Relaxed point defects in LiAg5Br6 (P3m1)

Each is one defect in a periodic cell, named by the atoms that it adds and removes. Nearby atoms may have rearranged, and its site needn't be the most stable one. Unless it was free, the lattice is the bulk crystal's, which may come from another functional.

One Br vacancy (Ag35Br41Li7, charge +1), relaxed in r2SCAN+rVV10:
83
Lattice="8.7077 7.5411 0 -2.1769 11.3116 0 0 0 19.7868" pbc="T T T"
Ag 6.469 5.986 1.899
Ag 2.37 14.071 1.948
Ag -0.006 2.538 1.956
Ag 6.387 13.793 1.975
Ag 2.062 6.132 2.235
Ag 4.459 10.043 2.193
Ag -0.05 10.238 2.2
Br 4.346 7.452 2.588
Br -0.082 7.606 2.589
Br 2.25 11.438 2.596
Br 8.494 7.551 2.716
Br 2.211 3.601 2.884
Br 6.616 11.346 2.924
Br 4.436 15.051 3.208
Br -0.076 10.284 5.464
Br 2.021 6.296 5.574
Br 4.324 9.901 5.621
Br 6.111 6.501 5.82
Br 2.229 13.431 5.848
Br 6.892 13.941 5.806
Ag 4.428 15.142 5.995
Ag 0.414 8.107 6.842
Ag 4.922 12.215 6.765
Ag 6.472 17.208 6.838
Ag 3.586 4.616 6.86
Ag 2.137 10.591 6.965
Ag 3.57 7.749 7.117
Ag 6.108 5.572 8.272
Ag 2.981 13.919 8.316
Ag 6.15 14.512 8.262
Ag 4.239 10.214 8.968
Ag -0.135 2.536 9.149
Br 2.365 3.499 9.075
Br 8.424 7.423 9.114
Ag -0.16 9.901 9.105
Br 6.46 11.657 9.069
Ag 2.533 6.092 9.313
Br 0.068 7.268 9.373
Br 1.98 11.512 9.494
Br 4.665 7.64 9.566
Br 4.418 15.12 10.119
Br 0.02 2.586 12.1
Br -0.092 9.912 12.246
Br 2.309 6.292 12.332
Br 4.296 10.233 12.27
Br 6.677 13.732 12.433
Br 2.024 13.818 12.51
Br 6.581 6.462 12.554
Ag 6.539 9.1 13.316
Ag -0.224 12.411 13.289
Ag 2.186 8.85 13.354
Ag 4.341 12.759 13.438
Ag 0.2 4.942 13.468
Ag 4.499 5.019 13.507
Ag 6.428 16.233 13.474
Ag 4.351 10.048 15.043
Ag 0.007 10.058 15.044
Ag 0.008 2.451 15.077
Ag 2.184 6.319 15.147
Ag 6.581 13.8 15.185
Ag 6.593 6.135 15.34
Ag 2.332 13.871 15.28
Br 0.046 12.572 16.042
Br 2.181 8.828 16.129
Br 6.529 8.77 16.059
Br 0.057 4.949 16.172
Br 4.437 12.501 16.222
Br 4.305 5.055 16.274
Br 6.662 16.289 16.252
Li 4.383 15.064 18.911
Br 6.56 6.29 19.027
Br 0.015 2.496 19.061
Br 2.168 13.832 19.068
Br 6.563 13.769 19.089
Br 2.148 6.245 19.191
Br 4.404 10.03 19.164
Br 0.017 10.108 19.162
Li 2.159 3.764 19.76
Li 4.312 7.522 19.764
Li 0.026 7.602 19.772
Li -2.156 11.311 19.778
Li 2.223 11.285 19.775
Li 6.547 11.256 19.756

One Br vacancy (Ag35Br41Li7, charge -1), relaxed in r2SCAN+rVV10:
83
Lattice="8.7077 7.5411 0 -2.1769 11.3116 0 0 0 19.7868" pbc="T T T"
Ag 6.53 13.823 1.942
Ag 0.02 2.473 1.966
Ag 6.499 6.245 1.981
Ag 2.17 6.298 2.011
Ag 0.007 10.091 2.026
Ag 4.387 10.055 1.985
Ag 2.141 13.814 1.995
Br 2.16 3.775 2.703
Br 4.356 7.547 2.72
Br 8.679 7.52 2.698
Br -0.021 7.565 2.681
Br 2.205 11.308 2.717
Br 6.577 11.314 2.67
Br 4.341 15.042 2.682
Br 0.008 2.498 5.745
Br 2.159 6.292 5.651
Br 6.546 6.269 5.663
Br 0.013 10.062 5.723
Br 4.372 10.075 5.67
Br 2.178 13.829 5.72
Br 6.533 13.815 5.669
Ag 4.362 7.541 6.725
Ag 2.186 3.792 6.805
Ag -0.01 7.546 6.797
Ag 2.201 11.318 6.814
Ag 6.551 11.311 6.816
Ag 4.366 15.077 6.799
Ag 6.53 18.829 6.828
Ag 2.168 6.308 8.439
Ag 6.522 6.267 8.461
Ag 4.355 10.054 8.46
Ag 6.524 13.822 8.461
Ag 0.002 2.547 8.605
Ag -0.046 10.04 8.571
Ag 2.183 13.791 8.578
Br 2.208 3.831 9.533
Br 4.354 7.539 9.483
Br 2.182 11.255 9.548
Br 4.376 15.083 9.55
Br -0.016 7.502 9.554
Br 8.656 7.543 9.555
Br 6.488 11.337 9.561
Br 0.165 2.559 12.323
Br 2.067 13.721 12.349
Br 6.477 6.239 12.382
Br 2.2 6.406 12.388
Br 4.459 9.918 12.396
Br -0.06 10.135 12.397
Br 6.473 13.762 12.511
Ag 4.281 4.878 13.275
Ag 0.067 5.015 13.336
Ag 6.811 8.788 13.285
Ag 4.177 12.437 13.294
Ag 6.549 16.344 13.347
Ag 2.108 8.987 13.379
Ag -0.048 12.561 13.747
Ag 6.476 6.151 15.184
Ag 2.095 6.413 15.159
Ag 4.405 10.163 15.22
Ag 6.63 13.906 15.314
Ag 1.38 13.391 15.945
Ag 0.78 2.057 15.994
Br 4.229 4.875 16.035
Br 6.646 8.795 16.016
Ag 0.016 10.992 15.996
Br 4.199 12.773 16.042
Br 0.04 4.822 16.083
Br 2.07 8.953 16.11
Br 6.711 16.51 16.101
Br 0.047 2.463 19.03
Br 6.505 6.262 19.041
Br 4.383 10.057 19.042
Br 6.539 13.83 19.011
Br 2.173 6.303 19.062
Br 0.011 10.113 19.083
Br 2.128 13.799 19.057
Li 2.171 3.803 19.634
Li 4.352 7.546 19.625
Li -0.001 7.561 19.604
Li 2.219 11.298 19.647
Li 6.558 11.313 19.577
Li 4.342 15.061 19.585
Li 6.494 18.813 19.637

One Li vacancy (Ag35Br42Li6, charge -1), relaxed in r2SCAN+rVV10:
83
Lattice="8.7077 7.5411 0 -2.1769 11.3116 0 0 0 19.7868" pbc="T T T"
Li 0.023 7.531 0.006
Li 2.222 11.262 0.005
Li 6.562 11.366 0.003
Ag -0.01 1.716 1.582
Ag 7.187 6.698 1.58
Ag -0.676 10.443 1.571
Ag 2.162 6.263 2.312
Ag 4.311 10.042 2.348
Ag 6.553 13.772 2.359
Ag 2.222 13.872 2.356
Br 1.946 3.618 2.606
Br 4.571 7.392 2.613
Br 0.003 7.806 2.615
Br 1.965 11.226 2.616
Br 6.727 11.157 2.624
Br 4.4 15.331 2.611
Br -2.158 11.286 3.503
Br 2.187 6.292 5.58
Br 4.376 10.066 5.601
Br 2.19 13.818 5.589
Br 6.509 13.809 5.6
Br 0.025 2.578 5.857
Br 6.474 6.258 5.864
Br 0.073 10.003 5.869
Ag 2.27 3.823 6.713
Ag -0.011 7.434 6.71
Ag 4.287 7.593 6.73
Ag 2.252 11.351 6.728
Ag 4.351 15.015 6.74
Ag -2.162 11.31 6.815
Ag 6.495 11.336 6.756
Ag 2.17 6.289 8.376
Ag 4.344 10.068 8.393
Ag 2.173 13.822 8.389
Ag 6.518 13.83 8.393
Ag -0.021 2.522 8.583
Ag 6.508 6.297 8.591
Ag -0.044 10.064 8.593
Br 2.219 3.799 9.504
Br -0.009 7.489 9.508
Br 4.289 7.585 9.523
Br 2.197 11.336 9.518
Br 6.475 11.344 9.54
Br 4.346 15.043 9.526
Br 8.683 7.557 9.624
Br 2.169 6.296 12.321
Br 0.001 2.533 12.382
Br 6.512 6.291 12.382
Br -0.004 10.058 12.378
Br 4.363 10.066 12.362
Br 2.17 13.811 12.359
Br 6.511 13.85 12.356
Ag 4.332 5.019 13.423
Ag -0.015 5.051 13.427
Ag 2.179 8.809 13.431
Ag 6.536 8.803 13.466
Ag -0.014 12.571 13.473
Ag 4.352 12.572 13.46
Ag 6.514 16.358 13.47
Ag 2.181 6.281 15.09
Ag 4.388 10.078 15.148
Ag 2.182 13.785 15.147
Ag 6.514 13.838 15.141
Ag 0.014 2.528 15.204
Ag 6.521 6.271 15.205
Ag 0.032 10.032 15.194
Br 4.318 4.99 16.172
Br -0.001 5.07 16.178
Br 2.237 8.772 16.178
Br 6.538 8.795 16.203
Br 0.005 12.553 16.211
Br 4.363 12.572 16.226
Br 6.54 16.337 16.208
Br -0.007 2.7 18.988
Br 6.351 6.186 18.982
Br 0.192 9.946 18.994
Br 2.172 6.269 19.22
Br 4.412 10.05 19.246
Br 2.155 13.78 19.248
Br 6.508 13.868 19.251
Li 2.164 3.773 19.781
Li 4.33 7.517 19.78
Li 4.295 15.086 19.784

One Ag vacancy (Ag34Br42Li7, charge -1), relaxed in r2SCAN+rVV10:
83
Lattice="8.7077 7.5411 0 -2.1769 11.3116 0 0 0 19.7868" pbc="T T T"
Li 0.005 0.161 0.039
Li 2.038 3.686 0.031
Li -0.005 7.546 0.03
Li 4.343 7.537 0.021
Li 6.679 11.222 0.029
Li 2.189 11.313 0.022
Li 4.36 15.087 0.01
Ag 2.198 6.064 2.274
Ag 6.715 6.387 2.282
Ag -0.19 10.116 2.259
Ag 4.522 10.217 2.261
Ag 6.479 13.575 2.286
Ag 2.024 13.978 2.278
Br 0.015 0.418 2.6
Br 1.809 3.546 2.591
Br 6.921 11.067 2.592
Br -0.022 7.537 2.696
Br 4.327 7.55 2.682
Br 2.185 11.322 2.688
Br 4.369 15.098 2.707
Br 2.189 6.273 5.646
Br 6.545 6.289 5.646
Br -0.009 10.057 5.647
Br 4.359 10.068 5.644
Br 2.176 13.84 5.649
Br 6.532 13.81 5.649
Br 0.005 2.513 5.713
Ag 0.004 0.005 6.722
Ag 2.176 3.768 6.72
Ag 0.009 7.542 6.691
Ag 4.361 7.549 6.694
Ag 2.173 11.318 6.693
Ag 6.536 11.303 6.718
Ag 4.364 15.085 6.705
Ag -0.005 2.52 8.439
Ag 2.176 6.279 8.405
Ag 6.534 6.296 8.409
Ag -0.016 10.06 8.408
Ag 4.354 10.065 8.402
Ag 2.166 13.836 8.411
Ag 6.531 13.813 8.408
Br 2.181 3.78 9.519
Br -0.001 7.543 9.48
Br 4.352 7.549 9.481
Br 8.705 7.539 9.519
Br 2.171 11.317 9.48
Br 6.519 11.316 9.52
Br 4.355 15.088 9.483
Br 2.182 6.296 12.345
Br 6.526 6.284 12.345
Br 4.344 10.065 12.347
Br 2.183 13.83 12.346
Br 6.524 13.837 12.343
Br -0.002 2.52 12.413
Br -0.002 10.053 12.351
Ag -0.005 5.039 13.443
Ag 4.351 5.031 13.443
Ag 2.173 8.804 13.448
Ag 6.521 8.803 13.443
Ag -0.002 12.571 13.448
Ag 6.522 16.343 13.444
Ag 4.353 12.574 13.451
Ag 2.196 6.291 15.128
Ag 6.533 6.262 15.134
Ag 0.001 10.029 15.141
Ag 4.336 10.067 15.138
Ag 2.206 13.834 15.132
Ag 6.524 13.838 15.131
Ag 0.009 2.511 15.279
Br 4.352 5.02 16.2
Br 0.004 5.075 16.178
Br 2.18 8.792 16.205
Br 6.489 8.769 16.175
Br 0.055 12.54 16.179
Br 4.369 12.569 16.204
Br 6.528 16.34 16.203
Br 0.007 2.507 18.943
Br 2.166 6.267 19.215
Br 6.543 6.291 19.226
Br -0.001 10.064 19.208
Br 4.373 10.056 19.205
Br 2.175 13.835 19.222
Br 6.532 13.808 19.229

One interstitial Br atom (Ag35Br43Li7, charge +1), relaxed in r2SCAN+rVV10:
85
Lattice="8.7077 7.5411 0 -2.1769 11.3116 0 0 0 19.7868" pbc="T T T"
Li 0.002 0.009 0.017
Li 0.008 7.499 0.03
Li 4.347 7.531 -0.001
Li 6.468 11.288 0.027
Li 2.017 3.823 0.08
Li 2.12 11.152 0.088
Ag 6.54 6.412 2.043
Ag -0.096 2.469 2.098
Ag 2.206 6.32 2.062
Ag -0.094 9.975 2.07
Ag 4.321 10.002 2.097
Ag 6.592 13.756 2.118
Br 4.417 15.146 2.61
Br 2.087 3.785 2.729
Br 2.111 11.246 2.743
Br 6.465 11.275 2.844
Ag 2.2 13.847 2.815
Br 0.02 7.504 2.855
Br 4.354 7.519 2.879
Br -2.161 11.312 2.884
Br 6.504 13.832 5.645
Br 0.016 2.509 5.693
Br 2.188 6.254 5.698
Br 6.53 6.275 5.693
Br 0.002 10.055 5.703
Br 4.321 10.068 5.698
Br 2.186 13.832 5.718
Ag -0.005 7.518 6.712
Ag 4.358 7.551 6.743
Ag 6.533 11.313 6.705
Ag 2.162 3.767 6.799
Ag 8.703 7.538 6.76
Ag 2.158 11.306 6.795
Ag 4.385 15.1 6.782
Ag 2.184 6.272 8.45
Ag 6.516 13.814 8.407
Ag -0.045 2.522 8.452
Ag 6.529 6.305 8.457
Ag -0.037 9.991 8.451
Ag 4.277 10.052 8.456
Ag 2.178 13.836 8.525
Br 0.014 0.014 9.541
Br -0.01 7.483 9.495
Br 4.346 7.543 9.52
Br 6.469 11.311 9.474
Br 4.359 15.091 9.538
Br 2.157 3.742 9.566
Br 2.101 11.323 9.568
Br -0.153 2.612 12.27
Br 2.246 6.286 12.277
Br 6.529 6.313 12.252
Br -0.058 9.853 12.286
Br 4.307 10.093 12.264
Br 6.54 13.764 12.281
Ag -0.104 12.491 12.416
Br 2.212 13.847 12.555
Ag 6.419 8.786 13.343
Ag 6.374 16.231 13.345
Ag 0.081 5.125 13.355
Ag 4.395 5.115 13.441
Ag 2.22 8.782 13.357
Ag 4.433 12.53 13.452
Ag -0.408 2.754 15.001
Ag 6.592 6.349 15.005
Ag 2.204 6.373 15.039
Ag -0.094 9.497 15.009
Ag 4.309 10.04 15.029
Ag 6.702 13.83 15.038
Ag 2.775 14.151 15.231
Br -0.369 12.318 15.302
Br 0.13 5.062 16.209
Br 4.39 5.249 16.238
Br 2.181 8.849 16.212
Br 6.441 8.787 16.19
Br 4.617 12.481 16.232
Br 6.375 16.246 16.228
Br 0.982 13.111 17.329
Br 2.178 6.28 19.136
Br 6.548 6.333 19.123
Br -0.062 9.98 19.141
Br -0.082 2.504 19.153
Br 4.306 10.029 19.157
Br 6.581 13.785 19.159
Br 2.187 13.831 19.607
Li 4.533 15.177 19.759

One interstitial Li atom (Ag35Br42Li8, charge +1), relaxed in r2SCAN+rVV10:
85
Lattice="8.7077 7.5411 0 -2.1769 11.3116 0 0 0 19.7868" pbc="T T T"
Li -0.08 7.63 0.021
Li 6.698 11.349 0.045
Li 4.317 14.925 0.031
Li 4.365 7.575 0.101
Ag 0.714 2.148 2.04
Ag -0.072 10.814 1.953
Ag 1.557 13.27 1.963
Ag 6.312 5.869 2.334
Ag 1.97 6.538 2.303
Ag 4.695 10.311 2.252
Br -0.166 8.02 2.585
Br 7.091 11.253 2.633
Ag 6.539 13.843 2.554
Br 4.008 14.608 2.607
Br 4.376 7.654 2.733
Br 2.344 3.983 3.004
Br 8.42 7.437 3
Br 2.296 11.03 3.131
Br 1.88 6.773 5.647
Br 6.536 13.882 5.615
Br 6.163 5.778 5.717
Ag 8.008 7.713 5.738
Ag 2.703 4.233 5.766
Br 4.916 10.167 5.768
Ag 2.302 10.552 5.871
Br 0.342 2.557 6.192
Br 2.081 13.472 6.243
Br -0.272 10.263 6.278
Ag 4.338 7.643 6.447
Ag 7.043 11.64 6.938
Ag 4.37 14.563 6.994
Ag -0.41 7.715 7.063
Li -0.014 12.584 7.814
Ag 2.525 5.925 8.126
Ag 6.694 6.861 8.16
Ag 3.762 9.865 8.271
Ag 6.532 13.762 8.859
Ag -0.147 3.33 9.298
Br 2.434 3.601 9.348
Ag -0.561 9.576 9.331
Ag 2.924 13.657 9.335
Br 0.055 0.371 9.377
Br 4.352 7.494 9.397
Br 1.85 11.26 9.404
Br 5.999 11.235 9.529
Br 0.28 7.11 9.628
Br 4.681 15.587 9.553
Br 0.037 2.712 12.299
Br 2.313 13.82 12.316
Br 2.342 6.114 12.414
Br -0.183 10.018 12.351
Br 4.069 9.959 12.391
Br 6.488 13.785 12.443
Br 6.613 6.567 12.454
Ag 0.026 12.61 13.189
Ag 1.87 8.578 13.347
Ag 6.479 9.196 13.292
Ag 4.649 5.005 13.411
Ag 0.045 5.229 13.512
Ag 4.394 12.392 13.482
Ag 6.325 16.257 13.504
Ag 0.002 2.578 15.045
Ag -0.085 9.948 15.109
Ag 2.252 13.862 15.072
Ag 2.21 6.316 15.195
Ag 6.529 6.275 15.235
Ag 4.402 9.986 15.16
Ag 6.538 13.761 15.246
Br 0.021 12.546 15.99
Br 4.335 4.992 16.229
Br 6.613 8.812 16.16
Br 2.161 8.851 16.179
Br 4.316 12.521 16.242
Br 0.041 5.007 16.267
Br 6.508 16.285 16.282
Li 2.289 11.241 18.587
Li 2.187 3.881 18.838
Li 8.602 7.466 18.853
Br 0.013 10.165 19.101
Br 2.078 13.732 19.121
Br 0.119 2.438 19.159
Br 6.473 6.187 19.293
Br 2.153 6.365 19.273
Br 4.452 10.085 19.264
Br 6.539 13.817 19.281

One interstitial Ag atom (Ag36Br42Li7, charge +1), loosely relaxed in r2SCAN+rVV10:
85
Lattice="8.7077 7.5411 0 -2.1769 11.3116 0 0 0 19.7868" pbc="T T T"
Ag 6.51 13.743 2.037
Ag -0.018 2.501 2.081
Ag 2.182 6.277 2.122
Ag 6.561 6.277 2.088
Ag 0.029 10.056 2.097
Ag 4.32 10.059 2.079
Ag 2.234 13.882 2.063
Br 2.181 3.752 2.728
Br -0.025 7.517 2.692
Br 4.37 7.534 2.735
Br -2.155 11.309 2.833
Br 6.518 11.267 2.806
Br 2.178 11.365 2.762
Br 4.413 15.087 2.8
Br 0.182 9.935 5.631
Br 0.011 2.6 5.744
Br 6.511 6.22 5.74
Br 2.214 6.28 5.659
Br 4.376 10.057 5.683
Br 2.2 13.816 5.665
Br 6.51 13.799 5.677
Ag -2.063 11.283 5.851
Ag 2.262 3.799 6.75
Ag -0.004 7.419 6.733
Ag 4.351 7.567 6.746
Ag 6.484 11.321 6.818
Ag 2.236 11.358 6.779
Ag 4.369 15.01 6.815
Ag 0.004 10.098 8.33
Ag 2.166 6.297 8.443
Ag 2.227 13.813 8.447
Ag -0.055 2.688 8.476
Ag 6.376 6.148 8.471
Ag 4.305 10.12 8.453
Ag 6.534 13.783 8.457
Br 8.637 7.571 9.207
Br 2.205 3.75 9.497
Br -0.039 7.608 9.467
Br 4.352 7.598 9.502
Br 2.113 11.323 9.557
Br 6.47 11.314 9.615
Br 4.381 15.034 9.605
Br 2.15 6.294 11.939
Ag -2.162 11.314 11.895
Br 4.166 10.007 12.439
Br 2.181 14.014 12.441
Br -0.003 2.681 12.503
Br 6.388 6.225 12.502
Br 0.138 9.964 12.505
Br 6.652 13.738 12.478
Ag 6.424 8.887 13.312
Ag 0.101 12.604 13.341
Ag 4.332 12.588 13.389
Ag 6.513 16.247 13.38
Ag 3.608 5.184 13.747
Ag 0.455 5.636 13.766
Ag 2.425 8.08 13.778
Ag -0.04 1.893 15.133
Ag 7.037 6.619 15.14
Ag 4.249 10.071 15.13
Ag -0.44 10.373 15.162
Ag 6.548 13.73 15.213
Ag 2.283 13.91 15.153
Br -0.041 4.698 16.118
Br 4.66 5.165 16.106
Ag 2.175 6.264 16.131
Br 1.927 8.97 16.147
Br 4.343 12.544 16.226
Br 6.364 8.88 16.315
Br 0.124 12.714 16.275
Br 6.554 16.217 16.28
Br 2.187 6.269 19.079
Br 4.318 10.044 19.141
Br 6.553 13.782 19.111
Br 2.207 13.862 19.127
Br -0.002 2.492 19.156
Br 6.558 6.28 19.156
Br 0.002 10.069 19.154
Li -2.165 11.306 19.727
Li 2.185 3.732 19.78
Li -0.022 7.547 19.761
Li 4.384 7.547 19.78
Li 2.176 11.347 19.78
Li 6.511 11.276 19.776
Li 4.396 15.074 19.777

Br in place of one Ag atom (Ag34Br43Li7, charge -2), relaxed in r2SCAN+rVV10:
84
Lattice="8.7077 7.5411 0 -2.1769 11.3116 0 0 0 19.7868" pbc="T T T"
Li 0.036 7.305 0.052
Br 0.06 0.13 2.424
Br 4.106 8.033 2.446
Ag -0.022 9.734 2.419
Br 2.033 11.488 2.425
Br 4.465 15.25 2.377
Br 2.216 3.453 2.49
Ag 4.523 10.92 2.521
Br 7.086 10.883 2.485
Ag 2.455 6.024 2.615
Ag 6.17 13.298 2.64
Ag 6.343 6.667 2.696
Br -0.052 7.147 2.81
Ag 2.459 14.001 3.576
Ag 0.749 1.868 4.403
Br 4.73 5.604 4.992
Br -0.547 10.148 5.465
Br 4.222 10.526 5.455
Ag -0.629 7.394 5.697
Br 5.688 13.884 5.681
Br 0.294 4.135 5.853
Br 1.466 13.271 5.979
Br 7.391 8.224 6.204
Br 1.939 7.464 6.333
Ag 4.685 8.007 6.458
Ag 6.498 11.036 6.734
Ag 2.907 4.597 6.802
Ag 1.812 10.34 6.758
Ag 3.735 15.534 6.779
Ag -0.72 9.668 8.056
Ag 6.903 13.751 8.098
Ag 0.071 2.375 8.193
Ag 7.145 6.397 8.237
Ag 4.422 10.028 8.558
Ag 2.317 13.757 8.594
Ag 2.172 6.413 8.906
Br 4.685 7.434 9.239
Br 4.555 15.174 9.224
Br 2.133 11.163 9.295
Br 2.193 3.767 9.36
Br 6.643 11.362 9.452
Br -0.135 7.595 9.597
Br -1.847 11.466 9.701
Br 2.279 13.763 12.131
Br 6.601 6.175 12.234
Br 2.351 6.316 12.206
Br 4.368 10.022 12.237
Br 6.492 13.867 12.277
Br 0.125 9.972 12.43
Br 0.015 2.627 12.923
Ag 6.502 8.685 13.21
Ag 0.073 12.555 13.197
Ag 4.425 4.897 13.312
Ag 0.084 5.299 13.284
Ag 4.395 12.496 13.357
Ag 6.6 16.361 13.434
Ag 2.309 8.755 13.493
Ag 2.194 13.699 14.928
Ag 2.338 6.217 14.992
Ag 6.521 6.173 15.005
Ag 6.605 13.835 15.028
Ag 4.404 10.107 15.095
Ag 0.071 9.672 15.216
Br 6.482 8.665 16.025
Br 0.193 12.283 16.02
Br 4.392 4.863 16.091
Br 0.099 5.189 16.11
Br 4.432 12.597 16.108
Ag 0.122 2.487 16.162
Br 2.364 8.665 16.242
Br 6.468 16.294 16.24
Br 0.146 2.438 18.951
Br 2.286 13.811 19.013
Br 4.428 10.181 19.141
Br 2.252 6.182 19.313
Br 6.512 6.361 19.252
Br 0.048 9.852 19.292
Br 6.557 13.713 19.298
Li -2.123 11.276 19.618
Li 2.206 11.37 19.631
Li 4.372 15.103 19.611
Li 2.335 3.631 19.715
Li 4.341 7.674 19.671
Li 6.699 11.185 19.708

Br in place of one Ag atom (Ag34Br43Li7, charge +1, atomic moments summing to 0.9 μB), loosely relaxed in r2SCAN+rVV10:
84
Lattice="8.7077 7.5411 0 -2.1769 11.3116 0 0 0 19.7868" pbc="T T T"
Li 2.105 3.824 0.033
Li 4.349 7.611 0.041
Li 2.195 11.344 0.022
Li 0.091 7.398 0.079
Li 6.535 11.447 0.068
Br -0.027 1.291 0.596
Ag 6.569 6.223 2.045
Ag 0.046 9.983 2.192
Ag 6.588 13.621 2.541
Br 1.63 3.524 2.602
Ag 2.428 5.936 2.565
Ag 4.472 10.371 2.566
Br 6.928 11.088 2.601
Ag 1.895 14.261 2.559
Br 0.143 7.417 2.735
Br 4.374 7.625 2.71
Br 2.154 11.51 2.697
Br 4.354 14.96 2.711
Br -2.158 11.233 2.835
Br 6.586 6.27 5.645
Br 4.416 10.156 5.585
Br 2.112 13.961 5.645
Br 2.239 6.304 5.717
Br 0.053 10.059 5.703
Br 6.554 13.84 5.676
Br -0.005 2.478 5.765
Ag 4.46 7.624 6.645
Ag 2.232 11.42 6.629
Ag 2.085 3.815 6.848
Ag 0.036 7.557 6.777
Ag -2.137 11.275 6.822
Ag 6.594 11.349 6.813
Ag 4.355 15.089 6.759
Ag 6.51 6.33 8.43
Ag 4.347 10.117 8.41
Ag -0.029 2.516 8.544
Ag 2.119 6.276 8.529
Ag -0.082 10.018 8.503
Ag 6.477 13.846 8.471
Ag 2.158 13.886 8.456
Br 4.322 7.601 9.41
Br 2.132 11.338 9.387
Br -0.054 7.526 9.547
Br 4.321 15.132 9.513
Br 2.166 3.772 9.589
Br 8.668 7.538 9.582
Br 6.49 11.347 9.558
Br 2.213 6.35 12.308
Br -0.021 2.516 12.366
Br 6.482 6.311 12.366
Br 0.019 10.076 12.363
Br 4.35 10.116 12.354
Br 2.171 13.8 12.369
Br 6.503 13.912 12.469
Ag 0.043 5.061 13.299
Ag 4.307 4.996 13.418
Ag 2.215 8.83 13.45
Ag 6.489 8.827 13.426
Ag -0.02 12.591 13.446
Ag 6.513 16.458 13.427
Ag 4.344 12.586 13.504
Ag -0.021 2.622 15.121
Ag 2.243 6.348 15.082
Ag 6.423 6.259 15.11
Ag 0.09 10.028 15.105
Ag 4.389 10.109 15.13
Ag 2.146 13.769 15.138
Ag 6.365 13.932 15.22
Br -0.038 5.196 16.092
Br 4.297 4.966 16.201
Br 2.245 8.82 16.231
Br 6.54 8.779 16.194
Br -0.077 12.539 16.213
Br 4.301 12.573 16.31
Br 6.525 16.493 16.257
Br -0.056 3.037 18.576
Li 6.544 18.104 18.56
Br 6.344 6.078 19.135
Br 0.181 9.849 19.219
Br 6.529 13.915 19.343
Br 2.268 6.267 19.355
Br 4.413 10.136 19.436
Br 2.037 13.834 19.375
Li 4.264 14.934 19.776
